Relaxed surfaces of RuMn4Ga5 (P4/m)

Miller indices refer to the conventional cell with roughly a = 6.2 Å, c = 3.7 Å. A slab's termination, or an adsorbate's site, needn't be the most stable one. Unless it was free, the lattice is the bulk crystal's, which may come from another functional.

A (111) slab (40 Ga, 32 Mn and 8 Ru atoms), relaxed in r2SCAN with the first 32 atoms held:
80
Lattice="8.659 0 0 0 11.514 0 0 0 25.5464" pbc="T T F"
Ga 7.791 2.477 10.609
Ga 3.461 8.234 10.609
Ru 0 5.002 10.918
Ru 4.33 10.759 10.918
Ga 5.198 1.77 11.228
Ga 0.868 7.527 11.228
Mn 6.063 4.369 11.473
Mn 1.734 10.126 11.473
Ga 2.635 1.148 11.773
Ga 6.964 6.905 11.773
Mn 3.488 3.698 12.061
Mn 7.817 9.455 12.061
Ga 0 0.496 12.345
Ga 4.33 6.253 12.345
Mn 0.842 3.05 12.629
Mn 5.171 8.807 12.629
Ga 1.695 5.6 12.917
Ga 6.024 11.357 12.917
Mn 6.925 2.379 13.217
Mn 2.596 8.136 13.217
Ga 7.791 4.978 13.462
Ga 3.461 10.735 13.462
Ru 4.33 1.746 13.772
Ru 0 7.503 13.772
Ga 5.198 4.271 14.082
Ga 0.868 10.028 14.082
Mn 1.734 1.113 14.327
Mn 6.063 6.87 14.327
Ga 2.635 3.649 14.626
Ga 6.964 9.406 14.626
Mn 7.817 0.442 14.915
Mn 3.488 6.199 14.915
Ga 1.683 0.959 7.286
Ga 6.013 6.716 7.286
Mn 2.633 3.382 7.486
Mn 6.962 9.139 7.486
Ga 7.882 0.149 7.693
Ga 3.553 5.906 7.693
Ga 0.81 5.13 8.239
Ga 5.139 10.887 8.239
Ru 0.063 2.595 8.321
Ru 4.393 8.352 8.321
Mn 6.097 1.954 8.471
Mn 1.767 7.711 8.471
Ga 6.943 4.501 8.611
Ga 2.614 10.258 8.611
Mn 3.544 1.253 9.14
Mn 7.873 7.01 9.14
Ga 4.397 3.814 9.401
Ga 0.068 9.571 9.401
Mn 0.896 0.555 9.831
Mn 5.226 6.312 9.831
Ga 1.764 3.152 10.11
Ga 6.093 8.909 10.11
Mn 2.587 5.656 10.336
Mn 6.916 11.413 10.336
Ga 0.008 2.992 15.199
Ga 4.338 8.749 15.199
Mn 0.856 5.54 15.485
Mn 5.186 11.297 15.485
Ga 6.03 2.313 15.736
Ga 1.701 8.07 15.736
Mn 6.903 4.836 16.207
Mn 2.574 10.593 16.207
Ga 3.43 1.64 16.38
Ga 7.759 7.397 16.38
Ru 4.299 4.256 16.535
Ru 8.629 10.013 16.535
Ga 0.861 0.892 17.09
Ga 5.191 6.649 17.09
Mn 1.784 3.521 17.251
Mn 6.114 9.278 17.251
Ga 6.979 0.285 17.603
Ga 2.649 6.042 17.603
Mn 7.856 2.904 17.826
Mn 3.527 8.661 17.826
Ga 0.051 5.458 18.128
Ga 4.381 11.215 18.128
Mn 5.169 2.326 18.234
Mn 0.839 8.083 18.234
